Relaxed point defects in ClPS2Zn4 (I-42m)

Each is one defect in a periodic cell, named by the atoms that it adds and removes. Nearby atoms may have rearranged, and its site needn't be the most stable one. Unless it was free, the lattice is the bulk crystal's, which may come from another functional.

One Cl vacancy (Cl5P6S12Zn24, charge +1), relaxed in r2SCAN:
47
Lattice="2.7222 -8.1667 -5.5588 2.7222 8.1667 -5.5588 8.1667 -2.7222 5.5588" pbc="T T T"
S 5.445 -2.755 -8.286
S 8.2 -0.007 -8.29
S 5.448 2.748 -8.29
Zn 4.174 -4.236 -6.971
Zn 6.677 -1.229 -7.003
Zn 4.231 1.222 -6.994
P 5.428 -5.494 -5.567
Cl 2.722 -2.736 -5.555
P 10.938 -0.069 -5.559
Cl 2.727 2.725 -5.553
Cl 8.162 -2.736 -5.534
P 5.462 -0.003 -5.55
P 5.386 5.477 -5.545
Zn 6.663 -4.241 -4.105
Zn 9.645 -1.25 -4.113
Zn 4.239 -1.237 -4.107
Zn 6.683 1.223 -4.091
Zn 4.189 4.194 -4.103
Zn 4.381 -6.523 -3.877
Zn 11.973 -4.385 -3.899
S 8.172 -5.456 -2.785
S 5.441 -2.739 -2.784
S 10.891 -2.716 -2.755
S 2.733 0.017 -2.812
S 8.179 -0.001 -2.779
S 5.452 2.73 -2.78
Zn 9.255 -9.259 -1.703
Zn 1.641 -1.651 -1.688
Zn 9.373 -3.949 -1.459
Zn 6.94 -1.506 -1.486
Zn 3.976 1.479 -1.457
Zn 9.428 1.475 -1.463
Zn 6.915 3.988 -1.455
Zn 6.982 -6.934 -1.41
Zn 3.968 -3.918 -1.397
Cl 5.456 -5.448 -0.003
P 8.153 -2.721 -0.012
Cl 5.449 0.01 0.004
P 8.21 2.765 -0.047
Zn 9.442 -6.966 1.41
Zn 6.933 -3.954 1.436
Zn 9.401 -1.497 1.415
Zn 3.934 -1.443 1.405
Zn 6.943 1.537 1.398
S 8.169 -5.478 2.716
S 5.403 -2.726 2.717
S 8.18 0.025 2.719

One Cl vacancy (Cl5P6S12Zn24, charge -1), relaxed in r2SCAN:
47
Lattice="2.7222 -8.1667 -5.5588 2.7222 8.1667 -5.5588 8.1667 -2.7222 5.5588" pbc="T T T"
S 5.42 -2.664 -8.388
S 5.436 2.681 -8.385
Zn 4.255 -4.22 -7.086
Zn 6.661 -1.231 -7.02
Zn 4.213 1.213 -7.042
P 5.356 -5.514 -5.559
Cl 8.13 -2.761 -5.538
P 5.409 -0.02 -5.545
Cl 2.741 2.723 -5.546
Zn 12.473 -3.888 -4.487
Zn 3.941 -6.939 -4.388
Zn 6.594 -4.298 -4.08
Zn 4.152 -1.221 -4.062
Zn 9.694 -1.237 -4.078
Zn 6.665 1.237 -4.131
Zn 4.246 4.279 -4.068
S 10.964 -2.761 -2.857
S 5.407 -8.16 -2.82
S 8.173 -5.464 -2.794
S 5.427 -2.729 -2.778
S 8.163 0.008 -2.795
S 5.451 2.73 -2.777
S 2.654 -0.016 -2.715
Zn 7.005 -7.048 -1.509
Zn 3.849 -3.916 -1.509
Zn 9.448 -3.945 -1.512
Zn 6.939 -1.497 -1.459
Zn 3.915 1.51 -1.485
Zn 9.382 1.533 -1.49
Zn 6.988 3.918 -1.46
Zn 9.716 -9.717 -1.138
Zn 1.166 -1.168 -1.096
P 8.248 -8.269 -0.022
Cl 5.443 -5.455 -0.016
Cl 10.885 -5.452 -0.001
P 8.199 -2.739 -0.03
P 2.656 -2.636 -0.03
Cl 5.491 0.022 0.002
P 8.277 2.796 0.033
Zn 9.34 -6.952 1.489
Zn 6.959 -3.948 1.462
Zn 3.95 -1.537 1.493
Zn 9.406 -1.494 1.455
Zn 7.054 1.536 1.495
S 8.194 -5.398 2.823
S 5.49 -2.716 2.82
S 8.165 -0.049 2.813

One Cl vacancy (Cl5P6S12Zn24, charge -2, atomic moments summing to 0.6 μB), relaxed in r2SCAN:
47
Lattice="2.7222 -8.1667 -5.5588 2.7222 8.1667 -5.5588 8.1667 -2.7222 5.5588" pbc="T T T"
S 5.448 -2.733 -8.283
S 8.156 -0.03 -8.317
S 5.431 2.72 -8.332
Zn 4.284 -4.319 -7.038
Zn 6.696 -1.272 -6.961
Zn 4.21 1.241 -7.014
P 5.243 -5.688 -5.473
Cl 8.102 -2.806 -5.479
P 5.438 0.002 -5.542
Cl 2.736 2.731 -5.543
Cl 8.126 2.723 -5.538
Zn 12.664 -3.701 -4.369
Zn 3.71 -7.198 -4.35
Zn 4.167 -1.208 -4.096
Zn 9.739 -1.229 -4.084
Zn 6.686 1.259 -4.117
Zn 4.269 4.329 -4.058
Zn 6.482 -4.417 -4.028
S 8.18 -5.488 -2.789
S 5.408 -2.731 -2.781
S 10.926 -2.744 -2.781
S 2.689 0.01 -2.772
S 8.196 0.021 -2.789
S 5.464 2.763 -2.748
Zn 7.143 -7.203 -1.568
Zn 9.414 -3.948 -1.476
Zn 3.728 -3.787 -1.524
Zn 6.92 -1.466 -1.46
Zn 3.907 1.51 -1.46
Zn 9.395 1.59 -1.494
Zn 7.047 3.95 -1.458
Zn 0.975 -0.976 -1.211
P 8.376 -8.405 -0.075
P 2.503 -2.5 -0.088
Cl 5.538 0.078 -0.078
Cl 10.884 -5.449 0.006
P 8.174 -2.713 -0.032
P 8.42 2.945 0.062
Zn 6.907 -3.985 1.381
Zn 9.41 -1.477 1.439
Zn 9.333 -7.017 1.472
Zn 3.863 -1.562 1.483
Zn 7.167 1.67 1.491
S 8.173 -5.426 2.72
S 5.453 -2.718 2.72
S 8.175 0.002 2.753
Zn 7.157 -1.72 4.309

One S vacancy (Cl6P6S11Zn24, charge +2), relaxed in r2SCAN:
47
Lattice="2.7222 -8.1667 -5.5588 2.7222 8.1667 -5.5588 8.1667 -2.7222 5.5588" pbc="T T T"
S 5.429 -2.753 -8.339
S 8.146 -0.067 -8.303
Zn 4.183 -4.252 -7.065
Zn 6.622 -1.297 -7.006
Zn 3.755 0.887 -6.642
P 10.903 -0.053 -5.567
P 5.484 0.021 -5.559
P 5.415 5.418 -5.562
Cl 2.74 8.116 -5.562
P 5.407 -5.396 -5.546
Cl 2.723 -2.681 -5.546
Cl 8.151 -2.711 -5.53
Zn 4.516 -7.109 -4.463
Zn 12.115 -4.253 -4.077
Zn 6.698 -4.247 -4.09
Zn 9.613 -1.188 -4.092
Zn 6.634 1.288 -4.074
Zn 4.225 4.192 -4.073
Zn 4.276 -1.181 -4.042
S 8.158 -5.507 -2.813
S 5.527 -2.693 -2.79
S 10.824 -2.743 -2.819
S 2.76 0.032 -2.766
S 8.159 0.064 -2.803
S 8.16 5.46 -2.758
S 5.449 2.755 -2.749
Zn 9.423 -9.37 -1.503
Zn 6.967 -7.009 -1.515
Zn 9.302 -3.969 -1.524
Zn 1.578 -1.498 -1.518
Zn 7 -1.416 -1.451
Zn 9.369 1.53 -1.479
Zn 3.961 1.545 -1.433
Zn 6.941 3.978 -1.425
Zn 4.409 -3.639 -1.087
Cl 5.484 -5.452 0
P 8.169 -2.724 -0.01
Cl 5.423 -0.011 0.001
Cl 10.86 -0.004 -0.004
P 8.171 2.734 0
Zn 9.07 -6.494 1.063
Zn 6.94 1.459 1.399
Zn 6.945 -3.879 1.506
Zn 3.946 -1.537 1.478
Zn 9.391 -1.527 1.479
S 8.167 -0.012 2.744
S 8.171 -5.393 2.803

One S vacancy (Cl6P6S11Zn24, charge -2), relaxed in r2SCAN:
47
Lattice="2.7222 -8.1667 -5.5588 2.7222 8.1667 -5.5588 8.1667 -2.7222 5.5588" pbc="T T T"
S 5.465 -2.712 -8.38
Zn 4.373 1.695 -7.353
Zn 6.615 -1.096 -7.108
Zn 4.209 -4.156 -6.969
P 5.378 0.269 -5.761
Cl 8.114 -2.677 -5.643
Cl 2.79 -2.62 -5.645
P 5.334 -5.477 -5.491
Cl 8.346 2.622 -5.324
Zn 4.207 -1.038 -4.278
Zn 12.082 -4.243 -4.15
Zn 6.611 -4.137 -4.15
Zn 4.233 4.205 -4.178
Zn 9.684 -1.287 -4.146
Zn 6.683 1.227 -4.149
Zn 11.974 0.593 -3.465
Zn 4.46 -6.029 -3.372
S 5.443 -2.524 -2.929
S 5.505 -8.19 -2.849
S 8.093 -5.425 -2.766
S 10.861 -2.786 -2.826
S 2.681 0.007 -2.796
S 8.168 -0.01 -2.808
S 5.398 2.696 -2.772
S 10.923 2.657 -2.764
S 8.168 5.423 -2.78
Zn 3.99 -4.334 -1.74
Zn 9.411 -3.949 -1.454
Zn 1.555 -1.6 -1.46
Zn 6.929 -1.509 -1.502
Zn 9.37 1.511 -1.468
Zn 6.904 3.939 -1.484
Zn 9.438 -9.492 -1.369
Zn 7.009 -7.039 -1.44
Zn 3.854 1.515 -1.426
P 2.865 -2.951 -0.163
Cl 10.897 5.289 -0.104
P 8.143 -2.718 -0.007
Cl 5.407 -0.002 0.014
P 8.086 2.682 -0.01
P 8.28 -8.173 0.062
Cl 10.736 0.077 0.188
Zn 3.939 -1.609 1.356
Zn 6.991 -3.996 1.487
Zn 9.324 -1.46 1.477
Zn 6.879 1.498 1.51
S 8.125 0.022 2.83

One S vacancy (Cl6P6S11Zn24, charge +1, atomic moments summing to 0.4 μB), loosely relaxed in r2SCAN:
47
Lattice="2.7222 -8.1667 -5.5588 2.7222 8.1667 -5.5588 8.1667 -2.7222 5.5588" pbc="T T T"
S 8.145 -0.011 -8.351
S 5.441 -2.727 -8.334
Zn 4.219 -4.233 -7.036
Zn 6.685 -1.248 -7.019
Zn 4.128 1.106 -6.994
P 10.908 -0.066 -5.592
P 5.486 0.02 -5.568
Cl 2.749 2.694 -5.598
P 5.408 5.39 -5.563
Cl 2.74 8.119 -5.587
P 5.345 -5.448 -5.489
Cl 2.724 -2.681 -5.542
Cl 8.151 -2.742 -5.543
Zn 6.675 -4.256 -4.097
Zn 12.141 -4.243 -4.137
Zn 4.218 -1.173 -4.091
Zn 9.636 -1.231 -4.122
Zn 4.208 4.172 -4.067
Zn 4.099 -6.69 -4.029
Zn 6.638 1.242 -4.047
S 8.165 -5.466 -2.781
S 5.496 -2.683 -2.808
S 10.878 -2.741 -2.833
S 2.727 0.023 -2.769
S 8.184 0.021 -2.798
S 8.157 5.437 -2.792
S 5.417 2.714 -2.729
Zn 9.437 -9.436 -1.489
Zn 6.959 -6.994 -1.504
Zn 9.36 -3.928 -1.494
Zn 1.538 -1.486 -1.474
Zn 6.977 -1.444 -1.451
Zn 9.405 1.491 -1.463
Zn 6.946 3.949 -1.456
Zn 3.903 1.504 -1.383
Zn 4.275 -3.742 -1.23
Cl 5.472 -5.452 -0.003
P 8.17 -2.712 -0.002
Cl 5.414 -0.016 0.016
P 8.169 2.706 -0.014
Zn 9.224 -6.71 1.215
Zn 6.94 1.484 1.444
Zn 6.953 -3.931 1.472
Zn 3.92 -1.521 1.458
Zn 9.403 -1.483 1.45
S 8.193 -5.437 2.786
S 8.17 -0.004 2.766

One S vacancy (Cl6P6S11Zn24, charge -1, atomic moments summing to 0.6 μB), relaxed in r2SCAN:
47
Lattice="2.7222 -8.1667 -5.5588 2.7222 8.1667 -5.5588 8.1667 -2.7222 5.5588" pbc="T T T"
S 5.464 -2.698 -8.362
Zn 4.402 1.598 -7.328
Zn 6.641 -1.109 -7.086
Zn 4.195 -4.142 -6.972
P 5.396 0.221 -5.715
Cl 8.134 -2.678 -5.599
Cl 2.774 -2.629 -5.638
P 5.335 -5.446 -5.486
Cl 8.281 2.651 -5.458
Zn 4.188 -1.082 -4.25
Zn 12.116 -4.211 -4.151
Zn 6.653 -4.152 -4.149
Zn 9.656 -1.25 -4.145
Zn 6.667 1.248 -4.127
Zn 4.21 4.195 -4.14
Zn 4.336 -6.126 -3.504
Zn 12.064 0.666 -3.545
S 5.393 -2.621 -2.894
S 5.513 -8.14 -2.807
S 8.133 -5.389 -2.757
S 10.931 -2.694 -2.82
S 2.675 -0.004 -2.787
S 8.132 -0.02 -2.801
S 10.916 2.616 -2.764
S 5.379 2.691 -2.741
Zn 3.856 -4.248 -1.761
Zn 9.471 -3.911 -1.458
Zn 6.901 -1.543 -1.494
Zn 6.92 3.932 -1.488
Zn 9.453 -9.505 -1.409
Zn 7.05 -6.986 -1.406
Zn 1.513 -1.575 -1.45
Zn 3.843 1.475 -1.391
Zn 9.352 1.479 -1.443
P 2.806 -2.916 -0.128
Cl 10.908 5.326 -0.087
P 8.157 -2.728 -0.015
Cl 5.411 -0.003 0.021
P 8.108 2.704 0.006
P 8.308 -8.198 0.064
Cl 10.791 0.032 0.108
Zn 6.99 -4.034 1.44
Zn 3.951 -1.583 1.359
Zn 9.331 -1.465 1.471
Zn 6.899 1.51 1.515
S 5.456 -2.759 2.754
S 8.144 0.024 2.82

One S vacancy (Cl6P6S11Zn24, charge -3, atomic moments summing to 0.4 μB), loosely relaxed in r2SCAN:
47
Lattice="2.7222 -8.1667 -5.5588 2.7222 8.1667 -5.5588 8.1667 -2.7222 5.5588" pbc="T T T"
S 5.478 -2.714 -8.368
Zn 4.648 1.612 -7.626
Zn 6.635 -1.058 -7.135
Zn 4.226 -4.147 -6.944
P 5.395 0.299 -5.788
Cl 8.11 -2.715 -5.65
Cl 2.785 -2.605 -5.648
P 5.244 -5.508 -5.431
Cl 8.354 2.64 -5.301
Zn 4.25 -0.984 -4.284
Zn 12.09 -4.27 -4.151
Zn 9.696 -1.311 -4.153
Zn 4.247 4.209 -4.183
Zn 6.673 1.228 -4.147
Zn 6.489 -4.229 -4.03
Zn 4.12 -6.132 -3.38
Zn 11.894 0.58 -3.439
S 5.54 -8.181 -2.858
S 5.453 -2.469 -2.913
S 8.106 -5.429 -2.763
S 10.864 -2.818 -2.848
S 2.697 0.023 -2.791
S 8.196 0.006 -2.822
S 8.159 5.419 -2.762
S 5.385 2.696 -2.748
Zn 4.061 -4.329 -1.728
Zn 7.016 -7.063 -1.479
Zn 9.417 -3.94 -1.451
Zn 1.58 -1.605 -1.464
Zn 6.966 -1.473 -1.511
Zn 9.419 1.501 -1.468
Zn 9.423 -9.486 -1.358
Zn 3.813 1.557 -1.385
Zn 6.879 3.951 -1.44
Cl 10.866 5.244 -0.167
P 2.894 -2.934 -0.149
P 8.149 -2.699 -0.003
Cl 5.42 0.009 0.008
P 8.1 2.66 -0.021
P 8.255 -8.164 0.056
Cl 10.736 0.098 0.235
Zn 3.932 -1.592 1.386
Zn 6.983 -3.968 1.49
Zn 9.339 -1.442 1.481
Zn 6.893 1.497 1.51
S 8.206 -5.462 2.782
S 8.125 0.022 2.845

One P vacancy (Cl6P5S12Zn24, charge +3), relaxed in r2SCAN:
47
Lattice="2.7222 -8.1667 -5.5588 2.7222 8.1667 -5.5588 8.1667 -2.7222 5.5588" pbc="T T T"
Cl 5.443 0.001 -11.1
S 5.399 -2.748 -8.363
Zn 7.083 -1.644 -7.421
Zn 3.821 1.629 -7.443
Zn 4.233 -4.303 -7.049
P 5.443 -5.467 -5.565
Cl 8.088 -2.67 -5.584
Cl 2.794 2.653 -5.611
Cl 2.79 -2.657 -5.535
Cl 8.101 2.658 -5.52
Zn 4.194 -6.72 -4.166
Zn 12.153 -4.187 -4.193
Zn 9.658 -1.24 -4.172
Zn 4.211 4.229 -4.178
Zn 6.646 -4.303 -4.076
Zn 3.804 -1.634 -3.721
Zn 7.066 1.626 -3.72
S 5.469 -8.115 -2.771
S 8.175 -5.452 -2.784
S 2.797 -5.415 -2.778
S 10.865 -2.77 -2.81
S 5.485 -2.742 -2.771
S 8.177 -0.057 -2.779
S 2.703 0.055 -2.783
S 5.382 2.744 -2.784
S 8.15 5.461 -2.765
Zn 9.4 -9.384 -1.468
Zn 7.013 -6.947 -1.454
Zn 9.331 -3.941 -1.474
Zn 3.969 -3.93 -1.381
Zn 1.449 -1.459 -1.421
Zn 6.882 -1.453 -1.382
Zn 3.985 1.45 -1.391
Zn 9.418 1.504 -1.449
Zn 6.951 3.967 -1.448
P 8.21 -8.161 0.013
P 2.731 -2.661 0.005
P 8.134 -2.734 -0.011
Cl 5.459 0.017 -0.004
P 8.162 2.714 -0.014
Zn 9.418 -6.896 1.439
Zn 4.013 -1.452 1.427
Zn 6.961 -3.911 1.516
Zn 9.322 -1.514 1.453
Zn 6.96 1.503 1.467
S 8.182 -5.444 2.786
S 8.164 -0.004 2.765

One P vacancy (Cl6P5S12Zn24, charge -3), relaxed in r2SCAN:
47
Lattice="2.7222 -8.1667 -5.5588 2.7222 8.1667 -5.5588 8.1667 -2.7222 5.5588" pbc="T T T"
S 5.297 -2.796 -8.428
S 8.059 -0.015 -8.231
Zn 4.171 -4.259 -7.019
Zn 5.05 1.192 -6.781
Zn 5.757 -1.136 -6.738
P 5.449 -5.47 -5.561
Cl 13.601 -2.719 -5.557
P 10.876 -0.037 -5.53
Cl 8.239 -2.771 -5.411
Zn 5.135 -1.157 -4.358
Zn 5.834 1.174 -4.406
Zn 4.126 4.246 -4.163
Zn 6.754 -4.261 -4.125
Zn 11.969 -4.211 -4.072
Zn 4.266 -6.644 -4.024
Zn 9.7 -1.245 -3.98
S 2.781 -5.264 -2.858
S 2.849 -0.04 -2.881
S 8.142 0.059 -2.853
S 8.193 -5.537 -2.778
S 8.121 5.446 -2.768
S 5.63 -2.803 -2.694
S 10.943 -2.699 -2.685
S 5.354 2.867 -2.74
Zn 1.592 -1.454 -1.554
Zn 9.417 -3.97 -1.494
Zn 7.112 -1.465 -1.494
Zn 3.898 1.505 -1.53
Zn 9.38 1.463 -1.515
Zn 9.387 -9.431 -1.423
Zn 6.906 -7.003 -1.448
Zn 4.025 -3.885 -1.444
Zn 6.856 3.985 -1.403
Cl 10.828 -5.516 -0.133
P 8.15 2.707 -0.051
Cl 5.511 -5.394 -0.033
P 2.721 -2.685 -0.005
P 8.212 -2.745 0.015
Cl 5.446 -0.011 0.017
Cl 10.823 0.034 0.034
Zn 9.398 -6.872 1.386
Zn 6.893 -3.941 1.424
Zn 9.491 -1.544 1.448
Zn 6.96 1.437 1.417
Zn 3.838 -1.447 1.549
S 8.172 -5.402 2.764
S 8.153 -0.086 2.763

One P vacancy (Cl6P5S12Zn24, charge -1), relaxed in r2SCAN:
47
Lattice="2.7222 -8.1667 -5.5588 2.7222 8.1667 -5.5588 8.1667 -2.7222 5.5588" pbc="T T T"
Cl 5.443 0.009 -11.097
S 5.425 -2.732 -8.358
Zn 6.27 -0.836 -7.194
Zn 4.608 0.831 -7.221
Zn 4.183 -4.181 -7.008
P 5.446 -5.417 -5.574
Cl 2.79 -2.665 -5.615
Cl 8.119 2.659 -5.569
Cl 8.121 -2.658 -5.538
Cl 2.771 2.661 -5.517
Zn 4.268 -6.612 -4.063
Zn 12.06 -4.256 -4.091
Zn 6.714 -4.182 -4.147
Zn 9.663 -1.246 -4.132
Zn 4.186 4.21 -4.129
Zn 4.643 -0.823 -3.921
Zn 6.296 0.837 -3.901
S 5.465 -8.15 -2.769
S 2.733 -5.408 -2.768
S 8.161 -5.442 -2.791
S 5.471 -2.738 -2.784
S 10.857 -2.737 -2.785
S 2.709 -0.002 -2.794
S 8.203 -0.016 -2.77
S 10.888 2.713 -2.781
S 5.434 2.754 -2.788
S 8.16 5.449 -2.777
Zn 9.405 -9.387 -1.463
Zn 7.001 -1.553 -1.478
Zn 1.496 -1.492 -1.473
Zn 3.909 1.53 -1.5
Zn 6.907 3.974 -1.458
Zn 6.93 -6.906 -1.435
Zn 9.415 -3.991 -1.428
Zn 3.992 -3.948 -1.433
Zn 9.429 1.457 -1.44
P 8.185 -8.152 -0.004
P 8.169 -2.767 0.028
P 2.721 -2.717 -0.006
Cl 5.438 -0.008 -0.01
P 8.147 2.705 -0.036
Zn 6.887 -3.997 1.443
Zn 9.413 -1.478 1.432
Zn 6.917 1.486 1.437
Zn 9.42 -6.928 1.454
Zn 3.935 -1.49 1.465
S 8.163 0.004 2.761

One P vacancy (Cl6P5S12Zn24, charge +2, atomic moments summing to 0.4 μB), relaxed in r2SCAN:
47
Lattice="2.7222 -8.1667 -5.5588 2.7222 8.1667 -5.5588 8.1667 -2.7222 5.5588" pbc="T T T"
Cl 5.448 0.002 -11.092
S 5.419 -2.703 -8.329
S 8.162 0.029 -8.303
S 5.489 2.712 -8.296
Zn 4.24 -4.27 -7.053
Zn 6.778 -1.33 -7.117
Zn 4.137 1.318 -7.103
P 5.446 -5.464 -5.569
Cl 8.093 -2.657 -5.586
Cl 2.788 2.649 -5.594
Cl 2.778 -2.676 -5.545
Cl 8.114 2.675 -5.547
Zn 12.128 -4.207 -4.162
Zn 4.21 -6.692 -4.125
Zn 6.674 -4.27 -4.104
Zn 9.696 -1.233 -4.121
Zn 4.206 4.259 -4.148
Zn 6.879 1.437 -3.964
Zn 3.984 -1.451 -3.94
S 8.171 -5.451 -2.782
S 5.48 -2.712 -2.816
S 10.917 -2.747 -2.764
S 2.73 0.047 -2.82
S 8.151 -0.036 -2.815
S 5.393 2.713 -2.836
S 8.149 5.455 -2.768
Zn 9.404 -9.391 -1.468
Zn 6.991 -6.954 -1.453
Zn 9.361 -3.938 -1.482
Zn 1.475 -1.457 -1.459
Zn 9.392 1.502 -1.475
Zn 6.929 3.94 -1.488
Zn 3.958 -3.914 -1.444
Zn 6.908 -1.466 -1.424
Zn 3.979 1.468 -1.425
P 8.209 -8.166 0.01
P 2.727 -2.673 -0.015
P 8.139 -2.738 -0.016
Cl 5.45 0.004 -0.019
P 8.149 2.713 -0.022
Zn 9.344 -1.498 1.436
Zn 9.404 -6.95 1.49
Zn 6.952 -3.921 1.507
Zn 3.964 -1.48 1.457
Zn 6.945 1.495 1.458
S 8.179 -5.444 2.782
S 8.169 0 2.764

One P vacancy (Cl6P5S12Zn24, charge -2, atomic moments summing to 0.5 μB), relaxed in r2SCAN:
47
Lattice="2.7222 -8.1667 -5.5588 2.7222 8.1667 -5.5588 8.1667 -2.7222 5.5588" pbc="T T T"
S 5.373 -2.743 -8.34
S 8.008 -0.028 -8.195
Zn 4.573 0.955 -7.316
Zn 4.18 -4.237 -7.015
Zn 5.874 -0.947 -6.779
P 5.43 -5.478 -5.569
P 10.875 0.004 -5.564
Cl 8.129 2.723 -5.564
Cl 8.188 -2.732 -5.475
Cl 13.595 -2.709 -5.549
Cl 2.792 2.699 -5.511
Zn 5.082 -0.93 -4.395
Zn 12.036 -4.266 -4.066
Zn 6.707 -4.239 -4.146
Zn 9.632 -1.234 -4.118
Zn 4.161 4.271 -4.132
Zn 4.247 -6.654 -4.031
Zn 6.338 0.975 -3.79
S 2.896 -0.034 -2.939
S 8.149 -5.523 -2.805
S 2.738 -5.299 -2.821
S 5.55 -2.733 -2.792
S 10.802 -2.742 -2.814
S 8.126 5.465 -2.759
S 8.265 0.036 -2.703
S 5.404 2.852 -2.733
Zn 1.627 -1.434 -1.592
Zn 6.866 -6.974 -1.462
Zn 9.374 -4.028 -1.469
Zn 7.049 -1.536 -1.485
Zn 3.895 1.503 -1.529
Zn 9.41 -9.397 -1.444
Zn 4.017 -3.872 -1.444
Zn 9.509 1.479 -1.389
Zn 6.902 4.001 -1.389
Cl 10.845 -5.484 -0.131
P 8.186 -2.778 0.023
P 2.718 -2.658 -0.008
Cl 5.438 -0.015 0.012
P 8.16 2.692 -0.023
Zn 9.392 -6.867 1.392
Zn 6.868 -3.963 1.449
Zn 9.484 -1.554 1.437
Zn 6.936 1.426 1.417
Zn 3.827 -1.441 1.565
S 8.183 -0.066 2.743
S 8.186 -5.4 2.781

One P vacancy (Cl6P5S12Zn24, charge -4, atomic moments summing to 0.3 μB), relaxed in r2SCAN:
47
Lattice="2.7222 -8.1667 -5.5588 2.7222 8.1667 -5.5588 8.1667 -2.7222 5.5588" pbc="T T T"
S 5.296 -2.808 -8.443
S 8.082 -0.019 -8.24
Zn 4.182 -4.246 -7.018
Zn 5.201 1.217 -6.816
Zn 5.596 -1.159 -6.723
P 5.43 -5.485 -5.571
Cl 13.577 -2.715 -5.576
P 10.853 -0.045 -5.536
Cl 8.246 -2.781 -5.412
Zn 5.743 1.228 -4.419
Zn 5.223 -1.126 -4.312
Zn 4.154 4.235 -4.155
Zn 6.711 -4.257 -4.144
Zn 11.965 -4.218 -4.065
Zn 4.276 -6.657 -4.012
Zn 9.711 -1.247 -3.961
S 2.803 -5.234 -2.884
S 2.846 -0.041 -2.871
S 8.185 -5.522 -2.808
S 8.163 0.054 -2.843
S 8.121 5.432 -2.778
S 5.64 -2.809 -2.682
S 10.942 -2.711 -2.686
S 5.353 2.881 -2.707
Zn 1.589 -1.443 -1.55
Zn 6.936 -7.011 -1.494
Zn 9.386 -3.951 -1.529
Zn 7.152 -1.49 -1.509
Zn 9.397 1.438 -1.498
Zn 3.898 1.501 -1.53
Zn 9.357 -9.417 -1.445
Zn 4.006 -3.874 -1.438
Zn 6.872 3.986 -1.39
Cl 10.773 -5.545 -0.153
P 8.163 2.696 -0.052
Cl 5.554 -5.381 -0.046
P 2.716 -2.672 0.001
P 8.225 -2.749 0.029
Cl 5.46 -0.007 0.015
Cl 10.805 0.03 0.065
Zn 9.367 -6.894 1.394
Zn 6.913 -3.955 1.432
Zn 6.965 1.446 1.421
Zn 9.463 -1.557 1.498
Zn 3.851 -1.437 1.541
S 8.178 -5.412 2.778
S 8.141 -0.073 2.773

One Zn vacancy (Cl6P6S12Zn23, charge -2), relaxed in r2SCAN:
47
Lattice="2.7222 -8.1667 -5.5588 2.7222 8.1667 -5.5588 8.1667 -2.7222 5.5588" pbc="T T T"
S 5.466 -2.688 -8.338
Zn 6.753 -1.132 -7.067
Zn 4.32 1.285 -7.09
Zn 4.389 -4.284 -6.99
P 5.447 0.001 -5.576
Cl 8.18 -2.747 -5.536
Cl 2.711 2.738 -5.525
Cl 8.176 2.728 -5.5
P 5.217 -5.662 -5.434
Zn 6.541 -4.364 -4.173
Zn 12.146 -4.207 -4.147
Zn 4.209 -1.229 -4.118
Zn 9.674 -1.249 -4.126
Zn 6.676 1.245 -4.126
Zn 4.237 4.26 -4.109
S 5.465 -8.128 -2.816
S 2.766 -5.427 -2.812
S 8.158 -5.443 -2.784
S 5.449 -2.727 -2.806
S 10.917 -2.72 -2.785
S 2.725 0.016 -2.8
S 8.171 0.002 -2.789
S 5.446 2.734 -2.783
Zn 6.951 -7.03 -1.513
Zn 9.414 -3.964 -1.473
Zn 3.869 -3.93 -1.519
Zn 6.92 -1.502 -1.474
Zn 9.4 1.507 -1.464
Zn 6.945 3.961 -1.45
Zn 9.457 -9.416 -1.415
Zn 1.469 -1.435 -1.426
Zn 3.846 1.642 -1.43
Cl 10.817 5.366 -0.095
P 8.193 -8.159 0.007
Cl 10.878 -5.404 0.006
P 2.743 -2.683 -0.005
P 8.168 -2.729 -0.024
Cl 5.488 -0.021 0.004
P 8.149 2.699 0.006
Zn 6.932 -3.951 1.448
Zn 9.426 -6.992 1.517
Zn 3.914 -1.464 1.517
Zn 9.377 -1.499 1.455
Zn 6.921 1.469 1.47
S 8.172 -5.435 2.772
S 5.456 -2.716 2.786
S 8.189 0.011 2.778

One Zn vacancy (Cl6P6S12Zn23, charge -1, atomic moments summing to 0.5 μB), relaxed in r2SCAN:
47
Lattice="2.7222 -8.1667 -5.5588 2.7222 8.1667 -5.5588 8.1667 -2.7222 5.5588" pbc="T T T"
S 5.447 -2.7 -8.338
Zn 6.729 -1.106 -7.106
Zn 4.352 1.276 -7.13
Zn 4.178 -4.179 -7.033
P 5.522 -5.372 -5.638
P 5.452 0.012 -5.584
Cl 8.144 -2.759 -5.514
P 10.901 -0.012 -5.548
Cl 2.712 2.729 -5.532
Cl 8.169 2.725 -5.502
Zn 12.154 -4.177 -4.157
Zn 4.227 -1.22 -4.124
Zn 9.66 -1.245 -4.109
Zn 6.684 1.249 -4.128
Zn 4.206 4.222 -4.111
Zn 6.629 -4.261 -3.985
S 5.448 -8.093 -2.868
S 2.809 -5.444 -2.881
S 5.425 -2.706 -2.757
S 10.918 -2.713 -2.783
S 2.699 -0.028 -2.789
S 8.159 0 -2.785
S 5.423 2.714 -2.771
S 8.163 5.433 -2.769
S 8.174 -5.46 -2.742
Zn 6.926 -7.061 -1.497
Zn 3.837 -3.968 -1.504
Zn 9.422 -3.934 -1.456
Zn 6.941 -1.489 -1.455
Zn 3.95 1.417 -1.473
Zn 9.395 1.496 -1.467
Zn 9.421 -9.46 -1.394
Zn 1.44 -1.491 -1.402
Zn 6.928 3.95 -1.449
Cl 10.894 -5.426 -0.013
P 2.731 -2.716 0.012
P 8.167 -2.726 0.001
Cl 5.454 -0.002 -0.006
P 8.166 2.714 0
Zn 6.918 -3.965 1.447
Zn 9.402 -1.48 1.444
Zn 9.386 -7.022 1.541
Zn 6.939 1.495 1.463
Zn 3.88 -1.508 1.551
S 8.162 -5.447 2.773
S 8.158 -0.011 2.789
Cl 8.152 -2.756 5.471
